Relaxed structures from a DFT study of P at the coincidence interface of Ru(0001) with β-Si3N4(0001)

They can include metastable forms and reference structures, such as a clean host or a free molecule. Learned potentials proposed many of the starting structures, and made any amorphous part.

A periodic cell (PRu95), relaxed in r2SCAN:
96
Lattice="10.8164 0 0 -5.4082 9.3673 0 0 0 12.787" pbc="T T T"
P -0.001 1.554 1.065
Ru 2.72 1.574 1.065
Ru 5.407 1.56 1.064
Ru 8.094 1.574 1.064
Ru -1.373 3.907 1.064
Ru 1.37 3.909 1.064
Ru 4.053 3.902 1.064
Ru 6.76 3.902 1.065
Ru -2.705 6.245 1.064
Ru -0.001 6.243 1.064
Ru 2.701 6.245 1.065
Ru 5.407 6.246 1.065
Ru -4.062 8.565 1.065
Ru -1.353 8.586 1.064
Ru 1.35 8.585 1.064
Ru 4.059 8.565 1.064
Ru 1.342 0.786 3.188
Ru 4.056 0.781 3.197
Ru 6.756 0.781 3.197
Ru 9.471 0.787 3.187
Ru -0.002 3.113 3.188
Ru 2.706 3.126 3.198
Ru 5.406 3.123 3.2
Ru 8.105 3.125 3.198
Ru -1.355 5.466 3.197
Ru 1.351 5.465 3.196
Ru 4.054 5.465 3.2
Ru 6.758 5.465 3.2
Ru -2.705 7.805 3.197
Ru -0.003 7.806 3.197
Ru 2.701 7.805 3.197
Ru 5.406 7.8 3.2
Ru -0.002 1.561 5.314
Ru 2.701 1.56 5.325
Ru 5.407 1.561 5.329
Ru 8.11 1.559 5.325
Ru -1.353 3.902 5.324
Ru 1.349 3.903 5.325
Ru 4.051 3.9 5.326
Ru 6.761 3.901 5.326
Ru -2.706 6.245 5.329
Ru -0.002 6.243 5.326
Ru 2.701 6.245 5.329
Ru 5.406 6.247 5.327
Ru -4.057 8.587 5.325
Ru -1.355 8.587 5.326
Ru 1.35 8.586 5.327
Ru 4.053 8.587 5.324
Ru 1.346 0.782 7.458
Ru 4.055 0.782 7.458
Ru 6.757 0.782 7.458
Ru 9.465 0.782 7.458
Ru -0.003 3.119 7.458
Ru 2.698 3.12 7.458
Ru 5.406 3.123 7.458
Ru 8.113 3.12 7.457
Ru -1.356 5.463 7.458
Ru 1.351 5.464 7.458
Ru 4.054 5.464 7.458
Ru 6.758 5.464 7.458
Ru -2.707 7.806 7.458
Ru -0.003 7.806 7.458
Ru 2.703 7.806 7.457
Ru 5.405 7.809 7.458
Ru -0.002 1.561 9.601
Ru 2.702 1.559 9.59
Ru 5.405 1.561 9.586
Ru 8.111 1.559 9.591
Ru -1.353 3.902 9.591
Ru 1.349 3.902 9.591
Ru 4.052 3.9 9.589
Ru 6.761 3.9 9.59
Ru -2.706 6.245 9.586
Ru -0.002 6.243 9.589
Ru 2.701 6.245 9.586
Ru 5.407 6.247 9.589
Ru -4.057 8.586 9.591
Ru -1.354 8.586 9.589
Ru 1.351 8.586 9.589
Ru 4.053 8.587 9.591
Ru 1.342 0.787 11.727
Ru 4.056 0.781 11.718
Ru 6.756 0.781 11.718
Ru 9.471 0.786 11.727
Ru -0.002 3.112 11.727
Ru 2.706 3.125 11.717
Ru 5.406 3.122 11.716
Ru 8.106 3.125 11.717
Ru -1.355 5.465 11.719
Ru 1.352 5.465 11.719
Ru 4.054 5.465 11.715
Ru 6.758 5.465 11.716
Ru -2.705 7.805 11.718
Ru -0.002 7.806 11.719
Ru 2.702 7.805 11.719
Ru 5.406 7.8 11.716

A periodic cell (PRu96), relaxed in r2SCAN:
97
Lattice="10.8164 0 0 -5.4082 9.3673 0 0 0 12.787" pbc="T T T"
Ru 2.523 6.15 0.947
Ru 5.589 6.15 0.947
Ru 4.057 8.804 0.946
Ru -0.003 1.585 1.069
Ru 2.702 1.572 1.07
Ru 5.411 1.572 1.069
Ru 8.116 1.585 1.069
Ru -1.352 3.912 1.07
Ru 1.338 3.907 1.069
Ru 4.056 3.877 1.055
Ru 6.775 3.906 1.069
Ru -2.692 6.244 1.069
Ru -0.011 6.243 1.069
Ru -4.026 8.613 1.054
Ru -1.352 8.592 1.068
Ru 1.321 8.613 1.054
P 4.056 7.035 2.138
Ru 1.366 0.795 3.207
Ru 4.056 0.79 3.206
Ru 6.745 0.796 3.207
Ru 9.463 0.825 3.221
Ru 0.002 3.13 3.206
Ru 2.706 3.118 3.207
Ru 5.404 3.117 3.207
Ru 8.109 3.13 3.207
Ru -1.353 5.477 3.208
Ru 1.321 5.457 3.222
Ru 6.791 5.456 3.221
Ru -2.693 7.826 3.207
Ru -0.013 7.825 3.207
Ru 4.055 5.266 3.33
Ru 2.523 7.919 3.329
Ru 5.589 7.919 3.329
Ru 0.002 1.577 5.343
Ru 2.705 1.57 5.348
Ru 5.407 1.569 5.348
Ru 8.11 1.576 5.343
Ru -1.352 3.911 5.326
Ru 1.348 3.907 5.343
Ru 6.764 3.906 5.343
Ru -2.698 6.253 5.343
Ru -0.006 6.253 5.344
Ru -1.352 8.597 5.348
Ru 4.056 3.871 5.412
Ru 2.689 6.245 5.373
Ru 5.423 6.245 5.372
Ru -4.021 8.617 5.412
Ru 1.316 8.616 5.412
Ru 4.056 8.613 5.372
Ru 1.354 0.799 7.475
Ru 4.055 0.79 7.474
Ru 6.757 0.8 7.475
Ru 9.463 0.798 7.466
Ru -0.003 3.133 7.464
Ru 2.697 3.125 7.475
Ru 5.415 3.125 7.475
Ru 8.114 3.133 7.464
Ru -1.353 5.47 7.464
Ru 1.344 5.47 7.466
Ru 4.056 5.473 7.474
Ru 6.766 5.469 7.466
Ru -2.695 7.813 7.475
Ru -0.01 7.813 7.475
Ru 2.703 7.816 7.473
Ru 5.408 7.816 7.474
Ru 0.007 1.577 9.588
Ru 2.707 1.569 9.599
Ru 5.406 1.569 9.599
Ru 8.105 1.577 9.588
Ru -1.352 3.912 9.589
Ru 1.349 3.902 9.588
Ru 4.056 3.904 9.597
Ru 6.763 3.902 9.588
Ru -2.695 6.256 9.587
Ru -0.01 6.257 9.588
Ru 2.704 6.253 9.589
Ru 5.409 6.253 9.589
Ru -4.049 8.6 9.596
Ru -1.352 8.599 9.599
Ru 1.345 8.6 9.597
Ru 4.056 8.597 9.589
Ru 1.356 0.795 11.72
Ru 4.056 0.791 11.737
Ru 6.756 0.796 11.72
Ru 9.463 0.831 11.65
Ru -0.001 3.132 11.715
Ru 2.701 3.126 11.72
Ru 5.41 3.126 11.72
Ru 8.113 3.132 11.715
Ru -1.353 5.472 11.715
Ru 1.316 5.453 11.65
Ru 4.056 5.456 11.691
Ru 6.795 5.453 11.65
Ru -2.699 7.816 11.719
Ru -0.006 7.816 11.72
Ru 2.688 7.825 11.691
Ru 5.423 7.825 11.69

A periodic cell (N96PRu149Si72), relaxed in r2SCAN with the first 67 atoms held:
318
Lattice="13.5215 0 0 -6.7608 11.71 0 0 0 24.551" pbc="T T T"
Ru 2.24 0.791 0.638
Ru 4.955 5.45 0.638
Ru -3.128 5.488 0.618
Ru -0.438 5.472 0.638
Ru 6.314 7.772 0.618
Ru -3.189 10.163 0.618
Ru 4.944 0.763 0.735
Ru -0.457 0.888 0.662
Ru -1.814 3.144 0.735
Ru 6.22 3.066 0.662
Ru 9.002 3.11 0.68
Ru 7.588 5.405 0.707
Ru -1.715 7.775 0.707
Ru 0.995 7.759 0.662
Ru 3.627 7.806 0.735
Ru -0.434 10.147 0.68
Ru -5.877 10.243 0.707
Ru 4.95 10.166 0.68
Ru 7.614 0.785 0.839
Ru 10.392 0.82 0.839
Ru 3.578 3.05 0.823
Ru 0.849 3.183 0.823
Ru 2.329 5.48 0.823
Ru -4.508 7.808 0.788
Ru 2.273 10.108 0.839
N 11.282 1.07 21.818
N 2.063 1.39 21.819
N 6.953 1.432 21.818
N 4.525 4.998 21.819
N 0.169 5.326 21.819
N 8.827 5.316 21.804
N -2.257 8.893 21.804
N 2.044 9.211 21.818
N 6.948 9.215 21.804
Si 9.543 3.704 21.879
Si -1.563 5.524 21.944
Si 5.563 6.399 21.944
Si 5.194 9.401 21.879
Si -1.219 10.318 21.879
Si -4.003 11.5 21.944
N 4.497 0.027 22.009
Si 5.221 1.648 21.953
Si -1.186 2.462 21.953
N -2.228 3.9 22.009
Si 2.723 7.603 21.953
N 4.488 7.787 22.009
N 9.013 0.001 23.216
Si 10.805 0.17 23.215
Si 7.971 1.469 23.215
N 8.974 2.833 23.203
N 2.252 3.904 23.213
Si 8.375 6.158 23.232
N -4.508 7.808 23.184
Si -2.761 8.08 23.232
Si 7.904 9.185 23.232
Si 1.502 10.075 23.215
N -0.181 10.261 23.203
N 4.724 10.329 23.203
Si 1.597 2.174 23.281
Si 4.079 4.202 23.281
Si 1.082 5.337 23.281
N -0.166 2.264 23.372
N 4.882 2.631 23.372
N -2.109 6.414 23.38
N 6.606 6.427 23.38
N 2.041 6.818 23.372
N -4.501 10.583 23.38
Ru 10.341 3.921 2.739
Ru 4.985 8.603 2.738
Ru -1.804 10.902 2.738
Ru 0.916 1.539 2.776
Ru 3.596 1.507 2.808
Ru 6.291 1.571 2.788
Ru 11.736 1.579 2.788
Ru -0.495 3.942 2.808
Ru 2.253 3.905 2.826
Ru 4.971 3.929 2.777
Ru 7.651 3.891 2.765
Ru -1.825 6.235 2.845
Ru 0.875 6.247 2.777
Ru 9.012 6.204 2.759
Ru 3.66 6.266 2.809
Ru 6.312 6.271 2.844
Ru -3.116 8.609 2.759
Ru -0.431 8.588 2.766
Ru 2.258 8.568 2.786
Ru 7.626 8.613 2.758
Ru -4.486 10.919 2.845
Ru 6.301 10.948 2.765
Ru 8.994 1.582 2.865
Ru 0.895 10.903 2.864
Ru 3.633 10.941 2.864
Ru 2.248 0.777 4.918
Ru 4.963 0.77 4.934
Ru 7.648 0.779 4.936
Ru 10.368 0.794 4.935
Ru 13.063 0.779 4.928
Ru 0.886 3.116 4.924
Ru 3.617 3.119 4.925
Ru 6.315 3.119 4.928
Ru 9.016 3.145 4.924
Ru 11.705 3.123 4.936
Ru -0.454 5.472 4.919
Ru 2.252 5.48 4.925
Ru 4.964 5.464 4.92
Ru 7.666 5.458 4.909
Ru 10.356 5.455 4.927
Ru -4.509 7.808 4.908
Ru -1.802 7.817 4.906
Ru 0.899 7.815 4.927
Ru 3.61 7.82 4.934
Ru 6.303 7.82 4.925
Ru -3.144 10.147 4.925
Ru -0.472 10.143 4.925
Ru 2.261 10.139 4.936
Ru 4.973 10.135 4.924
Ru 7.65 10.149 4.908
Ru 0.904 1.55 7.068
Ru 3.608 1.572 7.081
Ru 6.315 1.585 7.095
Ru 9.021 1.565 7.098
Ru 11.737 1.55 7.094
Ru -0.444 3.901 7.082
Ru 2.254 3.906 7.06
Ru 4.969 3.914 7.067
Ru 7.679 3.9 7.072
Ru 10.378 3.888 7.074
Ru 3.599 6.245 7.081
Ru 6.315 6.243 7.088
Ru -1.798 6.254 7.086
Ru 0.889 6.254 7.068
Ru 9.022 6.267 7.051
Ru -3.172 8.587 7.05
Ru -0.453 8.606 7.072
Ru 2.234 8.583 7.093
Ru 4.94 8.589 7.075
Ru 7.676 8.576 7.05
Ru -4.512 10.932 7.087
Ru -1.794 10.95 7.075
Ru 0.897 10.936 7.094
Ru 3.606 10.927 7.097
Ru 6.298 10.923 7.07
Ru 13.087 0.743 9.24
Ru 2.248 0.804 9.177
Ru 7.662 0.796 9.224
Ru 10.377 0.775 9.225
Ru 4.955 0.869 9.212
Ru -1.73 3.082 9.212
Ru 0.898 3.075 9.207
Ru 3.651 3.147 9.206
Ru 9.03 3.119 9.222
Ru 6.334 3.159 9.238
Ru -0.432 5.459 9.179
Ru 2.21 5.496 9.205
Ru 4.941 5.453 9.177
Ru 7.727 5.456 9.158
Ru 10.353 5.466 9.155
Ru -4.509 7.809 9.238
Ru 0.86 7.816 9.237
Ru 3.531 7.765 9.212
Ru 6.317 7.818 9.155
Ru -1.827 7.869 9.157
Ru -3.149 10.139 9.155
Ru 2.24 10.145 9.224
Ru 4.946 10.14 9.221
Ru 7.62 10.099 9.157
Ru -0.455 10.167 9.22
P 2.257 3.905 11.042
Ru -1.845 6.285 11.122
Ru 6.365 6.265 11.121
Ru -4.519 10.88 11.12
Ru 10.559 3.915 11.235
Ru 4.871 8.419 11.236
Ru -1.906 11.089 11.236
Ru 11.728 1.414 11.295
Ru 9.038 1.509 11.276
Ru 6.432 1.646 11.295
Ru 7.66 4.006 11.335
Ru 9.043 6.184 11.309
Ru -0.538 8.541 11.331
Ru -3.113 8.645 11.311
Ru 7.592 8.597 11.309
Ru 2.123 8.655 11.294
Ru 3.546 10.94 11.275
Ru 6.402 10.881 11.331
Ru 0.935 10.977 11.274
Ru 0.932 1.46 11.365
Ru 3.501 1.745 11.423
Ru -0.231 3.913 11.427
Ru 5.033 3.982 11.365
Ru 3.494 6.063 11.424
Ru 0.793 6.281 11.364
N 2.109 1.393 13.229
N 4.501 5.035 13.229
N 0.151 5.286 13.229
N 8.664 5.289 13.223
N -2.155 8.765 13.224
N 7.006 9.37 13.223
N 11.314 1.22 13.319
N 6.809 1.383 13.318
Si 5.093 1.555 13.325
Si -1.2 2.62 13.323
Si 9.374 3.725 13.299
Si -1.581 5.582 13.291
Si 5.623 6.385 13.29
Si 2.867 7.538 13.326
N 2.161 9.111 13.32
Si 5.296 9.536 13.3
Si -1.154 10.16 13.301
Si -4.044 11.455 13.291
N 11.136 3.975 13.363
N 4.633 7.885 13.364
N -2.25 11.562 13.365
N 9.014 0.001 14.544
Si 10.767 0.259 14.623
Si 7.914 1.391 14.623
Si 1.572 2.301 14.627
N 2.253 3.905 14.57
Si 3.982 4.117 14.627
Si 1.205 5.296 14.627
Si 8.277 6.207 14.639
N 9.013 7.807 14.577
Si -2.755 7.971 14.64
Si 7.994 9.245 14.639
Si 1.6 10.064 14.624
N -0.176 2.517 14.727
N 4.67 2.495 14.728
N 8.93 2.832 14.7
N -2.046 6.391 14.748
N 6.556 6.384 14.748
N 2.265 6.702 14.729
N -0.157 10.223 14.7
N 4.746 10.368 14.7
N -4.512 10.648 14.748
N 4.518 0.002 16.112
N 11.266 1.058 16.112
N 2.021 1.429 16.103
N 6.972 1.423 16.112
Si 5.221 1.624 16.143
Si -1.206 2.474 16.142
Si 9.497 3.711 16.113
N 11.262 3.894 16.111
N 4.512 4.942 16.103
N 0.225 5.343 16.103
N 8.781 5.329 16.09
Si -1.535 5.509 16.147
Si 5.536 6.382 16.147
Si 2.743 7.615 16.143
N 4.5 7.817 16.112
N -2.246 8.846 16.09
N 2.042 9.232 16.113
N 6.983 9.248 16.09
Si 5.224 9.438 16.113
Si -1.202 10.274 16.113
Si -4.004 11.531 16.147
N 9.013 0.001 17.528
Si 10.771 0.195 17.537
Si 7.967 1.426 17.537
Si 1.539 2.289 17.541
N 2.253 3.904 17.535
Si 4.009 4.094 17.541
Si 1.21 5.331 17.542
Si 8.296 6.192 17.528
N -4.508 7.808 17.518
Si -2.75 7.995 17.528
Si 7.973 9.237 17.528
Si 1.542 10.092 17.537
N -0.221 2.46 17.582
N 4.741 2.485 17.582
N 8.995 2.867 17.551
N -2.018 6.382 17.58
N 6.534 6.364 17.58
N 2.238 6.769 17.583
N -0.22 10.262 17.552
N 4.744 10.294 17.551
N -4.519 10.677 17.58
N 4.504 0.003 19.029
N 11.285 1.036 18.98
N 2.016 1.422 18.985
N 6.981 1.451 18.98
Si 5.22 1.621 19.026
Si -1.209 2.477 19.026
Si 9.512 3.715 18.987
N -2.252 3.905 19.029
N 4.521 4.941 18.985
N 8.775 5.326 18.967
N 0.221 5.351 18.985
Si -1.539 5.521 19.024
Si 5.548 6.38 19.023
Si 2.747 7.616 19.027
N 4.506 7.805 19.029
N -2.24 8.843 18.967
N 2.013 9.226 18.98
N 6.983 9.255 18.967
Si 5.22 9.422 18.987
Si -1.213 10.286 18.988
Si -4.012 11.523 19.023
N 9.013 0.001 20.439
Si 10.776 0.181 20.407
Si 7.976 1.438 20.407
Si 1.538 2.287 20.419
N 9.017 2.867 20.419
N 2.252 3.905 20.445
Si 4.011 4.095 20.419
Si 1.209 5.332 20.419
Si 8.296 6.195 20.396
N -4.508 7.808 20.417
Si -2.753 7.994 20.397
Si 7.975 9.235 20.396
Si 1.527 10.094 20.407
N -0.232 10.281 20.419
N 4.733 10.274 20.419
N -0.217 2.463 20.471
N 4.736 2.486 20.471
N -2.031 6.383 20.468
N 6.54 6.375 20.468
N 2.239 6.764 20.471
N -4.513 10.666 20.468

A periodic cell (N96PRu149Si72), relaxed in r2SCAN with the first 67 atoms held:
318
Lattice="13.5215 0 0 -6.7608 11.71 0 0 0 24.551" pbc="T T T"
Ru 2.24 0.791 0.638
Ru 4.955 5.45 0.638
Ru -3.128 5.488 0.618
Ru -0.438 5.472 0.638
Ru 6.314 7.772 0.618
Ru -3.189 10.163 0.618
Ru 4.944 0.763 0.735
Ru -0.457 0.888 0.662
Ru -1.814 3.144 0.735
Ru 6.22 3.066 0.662
Ru 9.002 3.11 0.68
Ru 7.588 5.405 0.707
Ru -1.715 7.775 0.707
Ru 0.995 7.759 0.662
Ru 3.627 7.806 0.735
Ru -0.434 10.147 0.68
Ru -5.877 10.243 0.707
Ru 4.95 10.166 0.68
Ru 7.614 0.785 0.839
Ru 10.392 0.82 0.839
Ru 3.578 3.05 0.823
Ru 0.849 3.183 0.823
Ru 2.329 5.48 0.823
Ru -4.508 7.808 0.788
Ru 2.273 10.108 0.839
N 11.282 1.07 21.818
N 2.063 1.39 21.819
N 6.953 1.432 21.818
N 4.525 4.998 21.819
N 0.169 5.326 21.819
N 8.827 5.316 21.804
N -2.257 8.893 21.804
N 2.044 9.211 21.818
N 6.948 9.215 21.804
Si 9.543 3.704 21.879
Si -1.563 5.524 21.944
Si 5.563 6.399 21.944
Si 5.194 9.401 21.879
Si -1.219 10.318 21.879
Si -4.003 11.5 21.944
N 4.497 0.027 22.009
Si 5.221 1.648 21.953
Si -1.186 2.462 21.953
N -2.228 3.9 22.009
Si 2.723 7.603 21.953
N 4.488 7.787 22.009
N 9.013 0.001 23.216
Si 10.805 0.17 23.215
Si 7.971 1.469 23.215
N 8.974 2.833 23.203
N 2.252 3.904 23.213
Si 8.375 6.158 23.232
N -4.508 7.808 23.184
Si -2.761 8.08 23.232
Si 7.904 9.185 23.232
Si 1.502 10.075 23.215
N -0.181 10.261 23.203
N 4.724 10.329 23.203
Si 1.597 2.174 23.281
Si 4.079 4.202 23.281
Si 1.082 5.337 23.281
N -0.166 2.264 23.372
N 4.882 2.631 23.372
N -2.109 6.414 23.38
N 6.606 6.427 23.38
N 2.041 6.818 23.372
N -4.501 10.583 23.38
Ru 10.34 3.92 2.737
Ru 4.981 8.602 2.735
Ru -1.808 10.897 2.736
Ru 0.91 1.539 2.778
Ru 3.59 1.504 2.802
Ru 6.285 1.565 2.785
Ru 11.732 1.576 2.788
Ru -0.497 3.937 2.808
Ru 2.248 3.904 2.818
Ru 4.962 3.924 2.776
Ru 7.645 3.887 2.768
Ru -1.831 6.232 2.845
Ru 0.872 6.243 2.779
Ru 9.01 6.202 2.757
Ru 3.65 6.265 2.807
Ru 6.306 6.271 2.837
Ru -3.12 8.606 2.759
Ru -0.436 8.585 2.765
Ru 2.254 8.566 2.787
Ru 7.622 8.612 2.755
Ru -4.492 10.913 2.843
Ru 6.298 10.945 2.764
Ru 8.992 1.577 2.861
Ru 0.89 10.898 2.861
Ru 3.63 10.938 2.864
Ru 2.24 0.77 4.91
Ru 4.947 0.761 4.929
Ru 7.641 0.773 4.927
Ru 10.363 0.787 4.933
Ru 13.06 0.777 4.927
Ru 0.876 3.11 4.924
Ru 3.598 3.106 4.917
Ru 6.294 3.115 4.916
Ru 9.008 3.135 4.915
Ru 11.7 3.118 4.935
Ru 10.349 5.447 4.925
Ru -0.463 5.465 4.914
Ru 2.241 5.476 4.924
Ru 4.949 5.461 4.903
Ru 7.656 5.453 4.895
Ru -1.809 7.81 4.909
Ru 0.892 7.802 4.93
Ru 3.599 7.814 4.935
Ru 6.294 7.822 4.917
Ru 9.004 7.806 4.901
Ru -3.153 10.138 4.924
Ru -0.479 10.134 4.926
Ru 2.253 10.132 4.935
Ru 4.966 10.132 4.924
Ru 7.643 10.142 4.909
Ru 2.236 3.898 7.04
Ru 4.912 3.909 7.048
Ru 7.659 3.887 7.044
Ru 6.282 6.245 7.05
Ru 9.024 6.255 7.017
Ru -3.187 8.572 7.05
Ru 6.301 1.548 7.053
Ru 11.726 1.537 7.091
Ru 0.888 1.556 7.093
Ru 3.595 1.572 7.09
Ru 9.005 1.551 7.084
Ru -0.451 3.882 7.096
Ru 10.363 3.889 7.065
Ru -1.822 6.24 7.092
Ru 0.892 6.241 7.091
Ru 3.575 6.237 7.089
Ru -0.466 8.588 7.073
Ru 2.221 8.573 7.093
Ru 4.93 8.588 7.071
Ru 7.666 8.563 7.061
Ru -4.524 10.917 7.087
Ru -1.811 10.933 7.071
Ru 0.884 10.931 7.086
Ru 3.594 10.918 7.093
Ru 6.291 10.916 7.074
Ru 6.248 3.133 9.127
Ru 4.914 5.442 9.15
Ru 7.702 5.462 9.077
Ru 6.302 7.797 9.144
Ru 2.24 0.792 9.167
Ru 4.954 0.842 9.204
Ru 7.654 0.783 9.218
Ru 10.364 0.761 9.217
Ru -1.766 3.071 9.212
Ru 3.61 3.133 9.249
Ru 9.006 3.102 9.201
Ru -0.446 5.449 9.163
Ru 10.318 5.435 9.183
Ru 0.844 7.798 9.248
Ru 3.528 7.772 9.216
Ru -1.846 7.852 9.162
Ru -3.169 10.116 9.159
Ru -0.459 10.149 9.216
Ru 2.218 10.139 9.217
Ru 4.933 10.141 9.219
Ru 7.61 10.08 9.163
Ru 13.084 0.733 9.252
Ru 0.889 3.084 9.261
Ru 2.21 5.478 9.263
Ru 8.996 7.765 9.254
P 7.461 3.958 10.945
Ru 6.355 6.244 11.106
Ru -1.862 6.261 11.117
Ru -4.53 10.868 11.121
Ru 4.906 8.445 11.226
Ru -1.882 11.044 11.213
Ru 11.717 1.405 11.293
Ru 9.053 1.488 11.268
Ru 6.444 1.696 11.279
Ru 2.26 3.9 11.253
Ru 10.511 3.878 11.27
Ru 0.81 6.21 11.348
Ru -3.141 8.613 11.318
Ru -0.571 8.554 11.339
Ru 2.117 8.646 11.288
Ru 7.583 8.571 11.324
Ru 6.381 10.846 11.339
Ru 3.511 10.936 11.27
Ru 0.911 10.98 11.277
Ru 0.969 1.501 11.362
Ru 3.552 1.655 11.376
Ru -0.379 3.886 11.351
Ru 4.928 3.982 11.371
Ru 8.963 6.06 11.355
Ru 3.529 6.17 11.387
N 2.124 1.407 13.22
N 4.53 5.049 13.225
N 0.191 5.33 13.226
N -2.122 8.778 13.22
N 7.025 9.382 13.229
N 11.354 1.21 13.33
N 6.859 1.407 13.314
Si 5.145 1.567 13.317
Si -1.16 2.596 13.332
N 8.846 5.375 13.34
Si -1.538 5.612 13.296
Si 5.667 6.398 13.293
Si 2.893 7.571 13.335
N 2.188 9.139 13.322
Si 5.314 9.543 13.312
Si -1.121 10.178 13.304
Si -4.021 11.469 13.281
N -2.224 11.58 13.349
Si 9.464 3.809 13.374
N -2.293 3.982 13.376
N 4.661 7.89 13.362
N 2.281 3.92 14.525
N 9.04 0.021 14.554
Si 10.791 0.266 14.633
Si 7.95 1.417 14.624
Si 1.602 2.311 14.626
Si 4.017 4.13 14.619
Si 1.232 5.322 14.623
N -4.475 7.86 14.614
Si -2.722 7.995 14.645
Si 8.019 9.277 14.649
Si 1.624 10.084 14.629
N -0.141 2.525 14.734
N 4.696 2.505 14.716
N 8.967 2.86 14.716
Si 8.341 6.252 14.685
N 2.296 6.721 14.729
N -0.133 10.238 14.708
N 4.762 10.374 14.71
N -4.493 10.681 14.746
N -2.003 6.419 14.754
N 6.598 6.397 14.753
N 4.543 0.018 16.11
N 11.291 1.07 16.118
N 2.052 1.45 16.104
N 6.998 1.445 16.109
Si 5.246 1.639 16.137
Si -1.183 2.489 16.146
Si 9.519 3.736 16.14
N -2.235 3.911 16.12
N 4.536 4.952 16.098
N 0.252 5.351 16.099
N 8.81 5.354 16.134
Si -1.509 5.527 16.149
Si 5.566 6.394 16.146
Si 2.768 7.63 16.148
N 4.524 7.827 16.115
N -2.22 8.865 16.098
N 2.063 9.245 16.117
N 7.002 9.271 16.094
Si 5.244 9.449 16.12
Si -1.178 10.29 16.119
Si -3.978 11.55 16.148
N 9.03 0.013 17.532
Si 10.787 0.206 17.539
Si 7.984 1.437 17.539
Si 1.557 2.301 17.543
N 2.272 3.916 17.525
Si 4.029 4.104 17.537
Si 1.229 5.342 17.541
N -4.492 7.824 17.535
Si -2.733 8.008 17.531
Si 7.989 9.252 17.532
Si 1.56 10.104 17.542
N -0.203 2.471 17.587
N 4.759 2.495 17.578
N 9.012 2.877 17.563
Si 8.312 6.208 17.555
N -1.996 6.397 17.581
N 6.548 6.377 17.59
N 2.255 6.78 17.583
N -0.202 10.277 17.559
N 4.756 10.304 17.555
N -4.501 10.693 17.577
N 4.515 0.011 19.029
N 11.297 1.044 18.984
N 2.029 1.431 18.987
N 6.991 1.458 18.979
Si 5.231 1.628 19.023
Si -1.198 2.485 19.028
Si 9.523 3.724 18.999
N -2.241 3.913 19.033
N 4.53 4.947 18.985
N 8.786 5.333 18.985
N 0.233 5.356 18.982
Si -1.527 5.529 19.023
Si 5.555 6.388 19.026
Si 2.756 7.624 19.03
N 4.514 7.813 19.033
N -2.228 8.852 18.972
N 2.023 9.233 18.984
N 6.992 9.266 18.967
Si 5.229 9.43 18.99
Si -1.202 10.294 18.99
Si -4.001 11.532 19.025
N 9.018 0.004 20.44
Si 10.781 0.185 20.407
Si 7.98 1.44 20.409
Si 1.543 2.291 20.42
N 9.023 2.868 20.422
N 2.258 3.908 20.444
Si 4.016 4.098 20.416
Si 1.213 5.335 20.42
Si 8.3 6.202 20.406
N -4.504 7.813 20.422
Si -2.748 7.997 20.396
Si 7.979 9.24 20.399
Si 1.532 10.098 20.41
N -0.226 10.286 20.423
N 4.737 10.278 20.42
N -0.212 2.467 20.474
N 4.741 2.49 20.469
N -2.024 6.387 20.468
N 6.544 6.38 20.472
N 2.244 6.767 20.47
N -4.508 10.671 20.466
